Relaxed point defects in FeAsS (P21/c)

Each is one defect in a periodic cell, named by the atoms that it adds and removes. Nearby atoms may have rearranged, and its site needn't be the most stable one. Unless it was free, the lattice is the bulk crystal's, which may come from another functional.

One interstitial S atom (As24Fe24S25, charge +5, atomic moments summing to 1.1 μB), loosely relaxed in r2SCAN:
73
Lattice="1.472 0 10.6169 7.81 -5.6431 -5.3118 7.81 5.6431 -5.3118" pbc="T T T"
S 14.358 -0.742 -9.672
As 12.812 0.748 -8.696
Fe 12.73 -0.053 -6.407
S 14.477 1.011 -6.316
As 11.743 2.1 -5.998
S 16.22 0.003 -5.558
As 9.573 3.502 -4.663
As 9.557 -2.08 -4.631
S 6.563 -0.732 -4.37
S 12.285 -0.748 -4.384
Fe 14.386 0.039 -4.263
Fe 8.597 0.034 -4.241
Fe 5.968 -2.752 -3.739
Fe 11.68 -2.764 -3.735
Fe 5.97 2.86 -3.733
Fe 11.682 2.851 -3.739
S 7.989 -3.533 -3.622
S 7.982 2.031 -3.638
As 5.024 0.735 -3.33
As 10.728 0.724 -3.345
As 8.586 4.602 -2.284
As 14.212 -0.753 -1.958
As 8.495 -0.706 -1.986
S 5.465 -2.037 -1.737
S 11.251 -2.043 -1.744
S 5.503 3.531 -1.724
S 11.208 3.521 -1.708
Fe 7.492 -2.814 -1.597
Fe 7.537 2.707 -1.596
Fe 10.624 -0.061 -1.081
Fe 4.896 -0.044 -1.073
Fe 16.306 -0.059 -1.049
S 12.649 0.733 -0.957
S 6.924 0.707 -0.945
As 9.635 -3.394 -0.703
As 3.957 2.084 -0.68
As 9.667 2.054 -0.665
As 7.437 -2.056 0.705
As 13.14 -2.085 0.679
As 7.437 3.395 0.704
S 4.443 -0.741 0.96
S 10.163 -0.724 0.954
Fe 6.467 0.049 1.088
Fe 12.185 0.047 1.067
Fe 0.786 0.054 1.069
Fe 9.568 -2.752 1.585
Fe 9.57 2.853 1.606
S 5.912 -3.542 1.742
S 11.609 -3.543 1.716
S 5.848 2.035 1.743
S 11.596 2.067 1.712
As 8.6 0.713 1.984
As 2.893 0.76 1.964
As 8.697 -4.805 2.171
As 6.373 -0.741 3.343
As 12.068 -0.738 3.317
S 9.102 -2.072 3.615
S 9.085 3.527 3.634
Fe 5.423 -2.868 3.74
Fe 11.129 -2.874 3.731
Fe 11.115 2.747 3.732
Fe 5.417 2.761 3.735
Fe 8.498 -0.055 4.229
Fe 2.71 -0.057 4.284
S 4.829 0.739 4.388
S 10.527 0.716 4.355
As 7.539 -3.542 4.644
As 7.536 2.062 4.63
As 5.336 -2.089 5.996
Fe 4.384 0.044 6.387
S 2.47 -0.815 6.46
As 4.268 -0.754 8.683
S 2.728 0.737 9.682

One interstitial S atom (As24Fe24S25, charge -1, atomic moments summing to 1.1 μB), loosely relaxed in r2SCAN:
73
Lattice="1.472 0 10.6169 7.81 -5.6431 -5.3118 7.81 5.6431 -5.3118" pbc="T T T"
S 14.377 -0.741 -9.668
As 12.793 0.745 -8.696
Fe 12.585 -0.061 -6.507
S 14.554 0.809 -6.481
As 11.742 2.066 -6.009
S 16.094 0.109 -5.245
As 9.572 -2.077 -4.638
As 9.564 3.54 -4.642
S 6.58 -0.73 -4.363
S 12.288 -0.721 -4.4
Fe 8.604 0.049 -4.235
Fe 14.307 0.031 -4.029
Fe 5.975 -2.766 -3.757
Fe 11.669 -2.783 -3.751
Fe 11.681 2.851 -3.755
Fe 5.979 2.865 -3.74
S 8.015 -3.539 -3.625
S 7.995 2.066 -3.613
As 10.735 0.718 -3.358
As 5.059 0.743 -3.322
As 8.526 4.772 -2.149
As 8.501 -0.729 -1.985
As 14.199 -0.767 -1.902
S 5.503 -2.07 -1.73
S 11.22 -2.068 -1.734
S 11.224 3.546 -1.739
S 5.469 3.56 -1.742
Fe 7.523 -2.834 -1.614
Fe 7.516 2.759 -1.59
Fe 4.931 -0.054 -1.076
Fe 10.612 -0.041 -1.098
Fe 16.323 -0.067 -1.039
S 6.944 0.726 -0.935
S 12.637 0.74 -0.94
As 9.657 -3.55 -0.7
As 3.959 2.079 -0.685
As 9.652 2.086 -0.691
As 7.452 -2.098 0.669
As 13.135 -2.087 0.682
As 7.407 3.486 0.723
S 4.46 -0.757 0.928
S 10.147 -0.733 0.925
Fe 0.793 0.044 1.046
Fe 6.485 0.025 1.089
Fe 12.155 0.049 1.061
Fe 9.574 -2.752 1.595
Fe 9.561 2.848 1.578
S 5.898 -3.566 1.736
S 11.614 -3.562 1.726
S 5.858 2.032 1.743
S 11.58 2.072 1.711
As 2.917 0.739 1.942
As 8.597 0.726 1.971
As 8.644 -4.77 2.212
As 6.375 -0.736 3.346
As 12.026 -0.747 3.313
S 9.103 -2.066 3.614
S 9.098 3.54 3.606
Fe 5.432 -2.87 3.742
Fe 11.117 -2.873 3.734
Fe 11.122 2.763 3.74
Fe 5.428 2.765 3.755
Fe 2.842 -0.079 4.114
Fe 8.49 -0.05 4.228
S 4.839 0.715 4.392
S 10.51 0.73 4.352
As 7.535 -3.55 4.647
As 7.535 2.074 4.628
As 5.343 -2.081 5.997
S 2.485 -0.797 6.296
Fe 4.467 0.044 6.466
As 4.293 -0.753 8.667
S 2.742 0.729 9.682

Fe in place of one As atom (As23Fe25S24, charge +1, atomic moments summing to 2 μB), loosely relaxed in r2SCAN:
72
Lattice="1.472 0 10.6169 7.81 -5.6431 -5.3118 7.81 5.6431 -5.3118" pbc="T T T"
S 14.37 -0.734 -9.678
As 12.819 0.737 -8.651
Fe 12.724 -0.04 -6.395
S 14.754 0.736 -6.257
As 11.77 2.091 -6
Fe 9.53 -2.226 -4.624
As 9.553 3.545 -4.625
S 6.551 -0.728 -4.375
S 12.253 -0.727 -4.376
Fe 14.29 0.047 -4.234
Fe 8.579 0.062 -4.248
Fe 11.676 -2.779 -3.751
Fe 5.973 -2.765 -3.739
Fe 5.959 2.873 -3.736
Fe 11.67 2.871 -3.745
S 7.981 -3.567 -3.59
S 7.991 2.103 -3.596
As 10.71 0.724 -3.35
As 5.009 0.744 -3.338
As 8.512 -0.745 -1.999
As 14.186 -0.736 -1.977
As 8.489 4.905 -1.971
S 5.52 -2.08 -1.711
S 11.2 -2.083 -1.73
S 5.505 3.569 -1.711
S 11.206 3.553 -1.718
Fe 7.551 -2.868 -1.574
Fe 7.53 2.773 -1.572
Fe 10.612 -0.052 -1.084
Fe 4.916 -0.045 -1.085
Fe 16.306 -0.048 -1.084
S 6.945 0.735 -0.954
S 12.635 0.735 -0.947
As 9.656 -3.564 -0.68
As 3.948 2.092 -0.681
As 9.651 2.083 -0.682
As 7.443 -2.086 0.69
As 13.134 -2.075 0.677
As 7.439 3.561 0.679
S 4.458 -0.736 0.941
S 10.152 -0.737 0.942
Fe 0.784 0.044 1.076
Fe 6.485 0.046 1.071
Fe 12.177 0.051 1.079
Fe 9.56 -2.774 1.584
Fe 9.554 2.872 1.574
S 5.886 -3.561 1.707
S 11.587 -3.56 1.688
S 5.902 2.081 1.711
S 11.582 2.088 1.707
As 8.599 -4.908 1.97
As 2.9 0.724 1.971
As 8.603 0.736 1.968
As 6.385 -0.741 3.329
As 12.076 -0.729 3.359
S 9.124 -2.085 3.628
S 9.092 3.56 3.595
Fe 5.424 -2.874 3.73
Fe 11.146 -2.887 3.723
Fe 5.419 2.771 3.729
Fe 11.122 2.778 3.73
Fe 2.804 -0.053 4.224
Fe 8.499 -0.047 4.227
S 10.524 0.747 4.35
S 4.831 0.733 4.358
As 7.535 -3.559 4.624
As 7.54 2.086 4.624
As 5.319 -2.088 5.981
S 2.34 -0.738 6.25
Fe 4.37 0.046 6.383
As 4.273 -0.742 8.636
S 2.711 0.716 9.656

Fe in place of one As atom (As23Fe25S24, charge +3, atomic moments summing to 1.9 μB), loosely relaxed in r2SCAN:
72
Lattice="1.472 0 10.6169 7.81 -5.6431 -5.3118 7.81 5.6431 -5.3118" pbc="T T T"
S 14.37 -0.74 -9.687
As 12.803 0.71 -8.659
Fe 12.734 -0.035 -6.397
S 14.77 0.71 -6.233
As 11.774 2.094 -5.993
Fe 9.55 -2.26 -4.62
As 9.551 3.551 -4.628
S 12.252 -0.73 -4.379
S 6.534 -0.701 -4.346
Fe 14.288 0.05 -4.234
Fe 8.574 0.058 -4.249
Fe 11.679 -2.775 -3.758
Fe 5.994 -2.777 -3.711
Fe 5.959 2.87 -3.743
Fe 11.666 2.868 -3.738
S 7.973 -3.61 -3.588
S 7.991 2.099 -3.595
As 10.719 0.727 -3.348
As 4.986 0.761 -3.327
As 8.52 -0.704 -1.965
As 14.182 -0.732 -1.982
As 8.498 4.888 -1.979
S 5.497 -2.063 -1.697
S 11.194 -2.08 -1.742
S 5.507 3.568 -1.712
S 11.203 3.557 -1.718
Fe 7.534 -2.854 -1.615
Fe 7.53 2.77 -1.577
Fe 4.915 -0.041 -1.076
Fe 10.617 -0.043 -1.081
Fe 16.309 -0.05 -1.087
S 6.941 0.739 -0.944
S 12.64 0.736 -0.945
As 9.672 -3.566 -0.7
As 3.956 2.096 -0.683
As 9.656 2.089 -0.684
As 7.428 -2.08 0.706
As 13.123 -2.08 0.67
As 7.439 3.557 0.684
S 4.455 -0.74 0.947
S 10.156 -0.735 0.942
Fe 0.782 0.045 1.072
Fe 6.49 0.045 1.086
Fe 12.176 0.048 1.079
Fe 9.552 -2.775 1.557
Fe 9.561 2.871 1.573
S 5.88 -3.561 1.71
S 11.582 -3.564 1.688
S 5.896 2.084 1.702
S 11.585 2.085 1.713
As 8.618 0.745 1.944
As 8.6 -4.912 1.964
As 2.909 0.722 1.964
As 6.359 -0.738 3.339
As 12.088 -0.738 3.351
S 9.111 -2.125 3.603
S 9.097 3.565 3.584
Fe 5.429 -2.873 3.742
Fe 11.148 -2.884 3.715
Fe 5.417 2.774 3.719
Fe 11.124 2.779 3.734
Fe 2.8 -0.051 4.222
Fe 8.529 -0.032 4.264
S 4.826 0.741 4.361
S 10.573 0.756 4.366
As 7.534 -3.579 4.619
As 7.519 2.134 4.598
As 5.297 -2.085 5.991
S 2.334 -0.739 6.246
Fe 4.363 0.048 6.381
As 4.27 -0.742 8.636
S 2.72 0.712 9.652

Fe in place of one As atom (As23Fe25S24, charge -1, atomic moments summing to 4 μB), loosely relaxed in r2SCAN:
72
Lattice="1.472 0 10.6169 7.81 -5.6431 -5.3118 7.81 5.6431 -5.3118" pbc="T T T"
S 14.372 -0.73 -9.678
As 12.816 0.738 -8.643
Fe 12.717 -0.041 -6.392
S 14.745 0.739 -6.253
As 11.762 2.089 -5.993
Fe 9.566 -2.237 -4.634
As 9.549 3.557 -4.629
S 6.548 -0.734 -4.367
S 12.255 -0.744 -4.374
Fe 8.56 0.082 -4.247
Fe 14.293 0.05 -4.229
Fe 5.942 -2.774 -3.729
Fe 11.729 -2.786 -3.749
Fe 5.959 2.879 -3.73
Fe 11.661 2.869 -3.741
S 7.99 -3.539 -3.594
S 7.989 2.111 -3.588
As 10.7 0.716 -3.358
As 5.006 0.745 -3.334
As 8.503 -0.76 -2.01
As 14.19 -0.739 -1.977
As 8.489 4.912 -1.975
S 11.193 -2.094 -1.759
S 5.502 -2.082 -1.706
S 5.502 3.569 -1.707
S 11.206 3.556 -1.717
Fe 7.52 -2.873 -1.557
Fe 7.529 2.781 -1.563
Fe 4.905 -0.043 -1.082
Fe 10.607 -0.048 -1.095
Fe 16.308 -0.046 -1.09
S 6.94 0.732 -0.955
S 12.634 0.733 -0.948
As 9.65 -3.557 -0.688
As 3.935 2.104 -0.668
As 9.648 2.08 -0.688
As 7.441 -2.087 0.692
As 13.128 -2.084 0.668
As 7.443 3.56 0.688
S 4.459 -0.736 0.944
S 10.151 -0.74 0.931
Fe 0.782 0.04 1.081
Fe 6.491 0.04 1.072
Fe 12.178 0.049 1.076
Fe 9.553 -2.775 1.553
Fe 9.559 2.873 1.567
S 5.88 -3.56 1.709
S 11.587 -3.563 1.683
S 5.914 2.078 1.716
S 11.581 2.083 1.704
As 8.599 -4.897 1.97
As 2.902 0.744 1.968
As 8.604 0.731 1.969
As 6.391 -0.741 3.329
As 12.077 -0.745 3.352
S 9.095 3.56 3.592
Fe 5.425 -2.872 3.732
Fe 11.162 -2.892 3.683
S 9.154 -2.094 3.653
Fe 5.45 2.766 3.749
Fe 11.123 2.774 3.728
Fe 2.802 -0.048 4.22
Fe 8.498 -0.042 4.226
S 4.835 0.735 4.361
S 10.521 0.745 4.353
As 7.543 -3.558 4.632
As 7.545 2.084 4.63
As 5.319 -2.087 5.985
S 2.342 -0.733 6.247
Fe 4.372 0.041 6.38
As 4.267 -0.738 8.637
S 2.718 0.732 9.667

Fe in place of one As atom (As23Fe25S24, charge -3, atomic moments summing to 3.9 μB), loosely relaxed in r2SCAN:
72
Lattice="1.472 0 10.6169 7.81 -5.6431 -5.3118 7.81 5.6431 -5.3118" pbc="T T T"
S 14.394 -0.711 -9.688
As 12.828 0.756 -8.654
Fe 12.726 -0.029 -6.402
S 14.758 0.76 -6.249
As 11.782 2.11 -6.006
Fe 9.497 -2.143 -4.608
As 9.559 3.575 -4.633
S 6.583 -0.722 -4.37
S 12.264 -0.74 -4.38
Fe 8.578 0.115 -4.235
Fe 14.306 0.062 -4.227
Fe 5.915 -2.757 -3.781
Fe 11.673 2.88 -3.753
Fe 11.753 -2.774 -3.747
Fe 5.966 2.902 -3.736
S 8.012 -3.521 -3.596
S 7.991 2.122 -3.595
As 10.705 0.727 -3.362
As 5.018 0.754 -3.344
As 8.526 -0.756 -2.032
As 14.2 -0.729 -1.982
As 8.501 4.928 -1.982
S 11.204 -2.087 -1.767
S 5.53 -2.077 -1.729
S 5.509 3.583 -1.714
S 11.215 3.565 -1.728
Fe 7.538 2.802 -1.568
Fe 7.556 -2.858 -1.507
Fe 4.913 -0.026 -1.089
Fe 10.616 -0.034 -1.101
Fe 16.313 -0.034 -1.112
S 6.947 0.749 -0.952
S 12.643 0.744 -0.95
As 9.676 -3.553 -0.69
As 3.927 2.118 -0.656
As 9.655 2.091 -0.696
As 7.455 -2.07 0.698
As 13.14 -2.072 0.661
As 7.451 3.57 0.681
S 4.472 -0.724 0.935
S 10.162 -0.733 0.924
Fe 0.811 0.045 1.078
Fe 6.503 0.056 1.078
Fe 12.189 0.059 1.074
Fe 9.569 -2.768 1.538
Fe 9.564 2.882 1.559
S 5.89 -3.549 1.707
S 11.602 -3.549 1.691
S 5.917 2.093 1.71
S 11.586 2.094 1.698
As 8.609 -4.88 1.96
As 8.615 0.74 1.965
As 2.917 0.772 1.964
As 6.405 -0.734 3.33
As 12.087 -0.739 3.349
S 9.169 -2.087 3.649
S 9.109 3.569 3.586
Fe 5.429 -2.863 3.727
Fe 11.174 -2.886 3.674
Fe 11.136 2.781 3.723
Fe 5.463 2.778 3.75
Fe 2.815 -0.04 4.213
Fe 8.512 -0.029 4.214
S 4.846 0.745 4.359
S 10.539 0.745 4.366
As 7.556 -3.549 4.616
As 7.555 2.094 4.624
As 5.321 -2.07 5.978
S 2.353 -0.724 6.24
Fe 4.379 0.055 6.377
As 4.283 -0.729 8.633
S 2.733 0.745 9.66

Fe in place of one As atom (As23Fe25S24, charge +2, atomic moments summing to 3 μB), loosely relaxed in r2SCAN:
72
Lattice="1.472 0 10.6169 7.81 -5.6431 -5.3118 7.81 5.6431 -5.3118" pbc="T T T"
S 14.374 -0.732 -9.683
As 12.819 0.731 -8.653
Fe 12.723 -0.04 -6.397
S 14.753 0.734 -6.256
As 11.775 2.094 -6
Fe 9.558 -2.255 -4.623
As 9.561 3.553 -4.631
S 12.246 -0.726 -4.382
S 6.534 -0.734 -4.348
Fe 8.553 0.069 -4.277
Fe 14.281 0.052 -4.233
Fe 11.672 -2.78 -3.752
Fe 5.972 -2.768 -3.737
Fe 5.962 2.868 -3.739
Fe 11.665 2.875 -3.742
S 7.98 -3.568 -3.586
S 7.998 2.117 -3.583
As 10.711 0.731 -3.353
As 5 0.747 -3.331
As 8.497 -0.745 -1.996
As 14.184 -0.733 -1.979
As 8.487 4.908 -1.972
S 5.517 -2.081 -1.707
S 11.198 -2.085 -1.731
S 5.505 3.569 -1.708
S 11.206 3.555 -1.714
Fe 7.547 -2.87 -1.576
Fe 7.529 2.771 -1.572
Fe 10.602 -0.053 -1.093
Fe 16.308 -0.051 -1.089
Fe 4.916 -0.045 -1.078
S 12.629 0.735 -0.954
S 6.943 0.733 -0.947
As 9.654 -3.565 -0.686
As 3.95 2.09 -0.683
As 9.651 2.085 -0.681
As 7.442 -2.089 0.689
As 13.13 -2.073 0.678
As 7.439 3.566 0.683
S 4.463 -0.735 0.946
S 10.153 -0.739 0.939
Fe 0.789 0.047 1.07
Fe 6.496 0.045 1.085
Fe 12.176 0.051 1.072
Fe 9.559 -2.776 1.576
Fe 9.557 2.874 1.574
S 5.883 -3.558 1.709
S 11.583 -3.563 1.685
S 5.902 2.082 1.708
S 11.584 2.086 1.702
As 8.596 -4.911 1.965
As 2.905 0.721 1.974
As 8.618 0.739 1.968
As 6.378 -0.74 3.343
As 12.084 -0.732 3.348
S 9.113 -2.112 3.61
S 9.097 3.561 3.59
Fe 5.425 -2.874 3.734
Fe 11.146 -2.881 3.718
Fe 5.419 2.77 3.726
Fe 11.127 2.782 3.726
Fe 2.803 -0.053 4.225
Fe 8.534 -0.049 4.27
S 10.554 0.759 4.348
S 4.829 0.736 4.364
As 7.528 -3.57 4.629
As 7.535 2.106 4.614
As 5.314 -2.089 5.985
S 2.339 -0.735 6.25
Fe 4.368 0.047 6.386
As 4.274 -0.74 8.637
S 2.711 0.718 9.651

Fe in place of one As atom (As23Fe25S24, charge -2, atomic moments summing to 4.9 μB), loosely relaxed in r2SCAN:
72
Lattice="1.472 0 10.6169 7.81 -5.6431 -5.3118 7.81 5.6431 -5.3118" pbc="T T T"
S 14.384 -0.716 -9.682
As 12.827 0.75 -8.649
Fe 12.726 -0.03 -6.398
S 14.755 0.75 -6.257
As 11.772 2.1 -5.996
Fe 9.542 -2.138 -4.629
As 9.557 3.577 -4.632
S 6.595 -0.72 -4.363
S 12.263 -0.736 -4.376
Fe 8.585 0.119 -4.236
Fe 14.305 0.063 -4.232
Fe 5.954 -2.761 -3.733
Fe 11.749 -2.775 -3.75
Fe 5.966 2.901 -3.734
Fe 11.675 2.883 -3.747
S 8.005 -3.536 -3.603
S 7.994 2.123 -3.596
As 10.708 0.731 -3.358
As 5.021 0.755 -3.345
As 8.528 -0.755 -2.039
As 14.201 -0.73 -1.981
As 8.498 4.922 -1.982
S 11.203 -2.085 -1.767
S 5.515 -2.068 -1.712
S 5.509 3.58 -1.711
S 11.217 3.568 -1.723
Fe 7.53 -2.864 -1.564
Fe 7.539 2.799 -1.568
Fe 4.915 -0.027 -1.088
Fe 10.619 -0.037 -1.1
Fe 16.318 -0.034 -1.097
S 6.952 0.747 -0.956
S 12.646 0.743 -0.95
As 9.661 -3.546 -0.695
As 3.929 2.12 -0.662
As 9.658 2.09 -0.695
As 7.451 -2.071 0.681
As 13.138 -2.073 0.664
As 7.453 3.57 0.68
S 4.47 -0.722 0.939
S 10.161 -0.732 0.924
Fe 0.794 0.051 1.075
Fe 6.501 0.054 1.07
Fe 12.188 0.06 1.073
Fe 9.558 -2.767 1.538
Fe 9.57 2.882 1.56
S 11.595 -3.55 1.681
S 5.891 -3.546 1.704
S 5.923 2.092 1.713
S 11.592 2.094 1.7
As 8.608 -4.886 1.963
As 8.616 0.739 1.965
As 2.913 0.767 1.961
As 6.404 -0.73 3.329
As 12.082 -0.733 3.351
S 9.162 -2.085 3.643
S 9.108 3.569 3.588
Fe 5.435 -2.861 3.73
Fe 11.17 -2.885 3.673
Fe 11.137 2.786 3.723
Fe 5.461 2.776 3.751
Fe 2.81 -0.036 4.213
Fe 8.511 -0.033 4.215
S 4.844 0.746 4.358
S 10.539 0.749 4.365
As 7.557 -3.542 4.626
As 7.555 2.093 4.626
As 5.336 -2.071 5.982
S 2.354 -0.724 6.242
Fe 4.382 0.053 6.377
As 4.277 -0.724 8.635
S 2.729 0.752 9.663

Fe in place of one As atom (As23Fe25S24, charge -4, atomic moments summing to 0.8 μB), loosely relaxed in r2SCAN:
72
Lattice="1.472 0 10.6169 7.81 -5.6431 -5.3118 7.81 5.6431 -5.3118" pbc="T T T"
S 14.387 -0.723 -9.689
As 12.825 0.758 -8.667
Fe 12.686 -0.032 -6.486
S 14.746 0.738 -6.24
As 11.759 2.089 -6.028
Fe 9.587 -2.212 -4.619
As 9.542 3.571 -4.637
S 6.581 -0.708 -4.382
S 12.286 -0.717 -4.401
Fe 14.355 0.045 -4.156
Fe 8.628 0.089 -4.181
Fe 11.728 -2.783 -3.757
Fe 5.973 2.881 -3.753
Fe 11.639 2.875 -3.83
Fe 5.967 -2.772 -3.728
S 8.014 -3.517 -3.588
S 8.008 2.109 -3.586
As 5.035 0.744 -3.354
As 10.744 0.73 -3.373
As 8.525 -0.745 -1.994
As 14.214 -0.728 -1.96
As 8.486 4.935 -1.971
S 11.2 -2.075 -1.77
S 5.515 -2.07 -1.72
S 5.503 3.587 -1.737
S 11.223 3.556 -1.74
Fe 7.538 -2.849 -1.55
Fe 7.536 2.799 -1.565
Fe 4.914 -0.022 -1.102
Fe 10.632 -0.027 -1.098
Fe 16.338 -0.035 -1.083
S 6.949 0.749 -0.948
S 12.661 0.756 -0.928
As 9.652 -3.544 -0.687
As 3.94 2.12 -0.679
As 9.675 2.104 -0.707
As 7.438 -2.085 0.702
As 13.137 -2.067 0.666
As 7.456 3.577 0.689
S 4.454 -0.738 0.918
S 10.157 -0.725 0.917
Fe 0.793 0.058 1.082
Fe 6.481 0.052 1.066
Fe 12.176 0.061 1.077
Fe 9.568 -2.764 1.549
Fe 9.565 2.884 1.548
S 5.89 -3.544 1.735
S 11.602 -3.547 1.689
S 5.91 2.087 1.716
S 11.59 2.098 1.705
As 8.6 0.748 1.945
As 8.627 -4.882 1.975
As 2.909 0.754 1.964
As 6.38 -0.737 3.333
As 12.058 -0.725 3.35
S 9.153 -2.069 3.641
S 9.108 3.574 3.58
Fe 11.162 -2.869 3.684
Fe 11.124 2.798 3.715
Fe 5.48 -2.859 3.808
Fe 5.457 2.78 3.756
Fe 8.46 -0.019 4.146
Fe 2.797 -0.024 4.215
S 4.833 0.746 4.357
S 10.515 0.746 4.359
As 7.573 -3.545 4.638
As 7.546 2.088 4.605
As 5.347 -2.068 5.999
S 2.36 -0.717 6.246
Fe 4.39 0.056 6.388
As 4.279 -0.729 8.633
S 2.732 0.752 9.667

Fe in place of one S atom (As24Fe25S23, charge +2, atomic moments summing to 4.1 μB), loosely relaxed in r2SCAN:
72
Lattice="1.472 0 10.6169 7.81 -5.6431 -5.3118 7.81 5.6431 -5.3118" pbc="T T T"
S 14.397 -0.748 -9.709
As 12.93 0.754 -8.636
Fe 12.614 -0.068 -6.484
Fe 14.972 0.679 -6.152
As 11.767 2.079 -5.995
As 9.563 -2.077 -4.647
As 9.563 3.548 -4.645
S 6.565 -0.716 -4.378
S 12.294 -0.722 -4.355
Fe 8.596 0.05 -4.237
Fe 14.334 0.017 -4.002
Fe 5.996 -2.763 -3.74
Fe 11.667 -2.777 -3.745
Fe 5.979 2.872 -3.749
Fe 11.681 2.867 -3.743
S 8.013 -3.549 -3.649
S 8 2.083 -3.61
As 10.727 0.739 -3.352
As 5.019 0.745 -3.338
As 8.526 -0.676 -1.964
As 8.555 4.857 -2.045
As 14.129 -0.802 -1.833
Fe 7.512 -2.797 -1.662
S 5.479 -2.054 -1.736
S 11.19 -2.088 -1.731
S 5.487 3.559 -1.741
S 11.218 3.556 -1.715
Fe 7.53 2.775 -1.576
Fe 16.247 -0.058 -1.161
Fe 4.906 -0.036 -1.087
Fe 10.619 -0.044 -1.072
S 6.936 0.743 -0.937
S 12.627 0.749 -0.912
As 9.602 -3.567 -0.712
As 3.945 2.086 -0.693
As 9.662 2.088 -0.687
As 7.426 -2.074 0.673
As 13.131 -2.095 0.704
As 7.444 3.559 0.71
S 4.451 -0.74 0.934
S 10.168 -0.722 0.947
Fe 0.804 0.043 1.051
Fe 6.471 0.053 1.075
Fe 12.204 0.052 1.123
Fe 9.555 -2.758 1.546
Fe 9.565 2.865 1.562
S 5.898 -3.55 1.739
S 11.578 -3.559 1.698
S 5.878 2.079 1.716
S 11.598 2.087 1.721
As 8.649 -4.871 1.847
As 2.91 0.739 1.963
As 8.6 0.737 1.961
As 6.376 -0.738 3.332
As 11.993 -0.767 3.36
S 9.081 -2.089 3.586
S 9.084 3.54 3.572
Fe 5.423 -2.865 3.744
Fe 11.094 -2.88 3.716
Fe 5.39 2.757 3.748
Fe 11.116 2.778 3.729
Fe 2.807 -0.062 4.218
Fe 8.486 -0.048 4.223
S 4.831 0.721 4.366
S 10.504 0.748 4.357
As 7.532 -3.554 4.602
As 7.534 2.07 4.616
As 5.334 -2.079 5.997
S 2.373 -0.754 6.244
Fe 4.376 0.048 6.384
As 4.262 -0.737 8.636
S 2.706 0.723 9.632

Fe in place of one S atom (As24Fe25S23, charge -2, atomic moments summing to 4.1 μB), relaxed in r2SCAN:
72
Lattice="1.472 0 10.6169 7.81 -5.6431 -5.3118 7.81 5.6431 -5.3118" pbc="T T T"
S 14.401 -0.734 -9.691
As 12.884 0.739 -8.603
Fe 12.617 -0.079 -6.421
Fe 14.798 0.681 -6.27
As 11.78 2.065 -5.988
As 9.556 -2.079 -4.644
As 9.564 3.562 -4.643
S 6.57 -0.725 -4.373
S 12.262 -0.727 -4.367
Fe 8.595 0.062 -4.243
Fe 14.282 0.041 -4.107
Fe 5.983 -2.767 -3.745
Fe 11.658 -2.782 -3.739
Fe 5.973 2.874 -3.743
Fe 11.673 2.872 -3.748
S 8.012 -3.554 -3.603
S 8.003 2.092 -3.605
As 5.023 0.746 -3.337
As 10.719 0.731 -3.347
As 8.512 -0.709 -1.987
As 8.521 4.916 -1.999
As 14.184 -0.757 -1.924
S 5.515 -2.08 -1.721
S 11.201 -2.088 -1.719
S 5.497 3.57 -1.717
S 11.223 3.558 -1.717
Fe 7.552 -2.8 -1.618
Fe 7.534 2.762 -1.576
Fe 16.318 -0.05 -1.1
Fe 4.913 -0.048 -1.086
Fe 10.615 -0.039 -1.093
S 6.94 0.745 -0.943
S 12.646 0.735 -0.929
As 9.589 -3.594 -0.69
As 3.95 2.082 -0.687
As 9.658 2.09 -0.692
As 7.436 -2.099 0.668
As 13.139 -2.077 0.681
As 7.431 3.6 0.676
S 4.459 -0.741 0.937
S 10.156 -0.732 0.931
Fe 0.812 0.047 1.045
Fe 6.479 0.05 1.075
Fe 12.178 0.052 1.089
Fe 9.552 -2.776 1.562
Fe 9.554 2.87 1.56
S 5.891 -3.57 1.717
S 11.58 -3.559 1.698
S 5.879 2.088 1.715
S 11.59 2.082 1.712
As 8.601 -4.909 1.933
As 2.905 0.734 1.974
As 8.597 0.741 1.961
As 12.029 -0.755 3.322
As 6.38 -0.741 3.329
S 9.089 -2.089 3.587
S 9.1 3.557 3.586
Fe 5.429 -2.869 3.744
Fe 11.108 -2.877 3.72
Fe 11.125 2.772 3.73
Fe 5.418 2.763 3.75
Fe 2.836 -0.062 4.217
Fe 8.487 -0.045 4.216
S 4.836 0.729 4.365
S 10.515 0.739 4.352
As 7.546 -3.568 4.621
As 7.54 2.085 4.623
As 5.337 -2.086 5.991
S 2.357 -0.739 6.243
Fe 4.392 0.049 6.396
As 4.272 -0.74 8.636
S 2.721 0.729 9.654
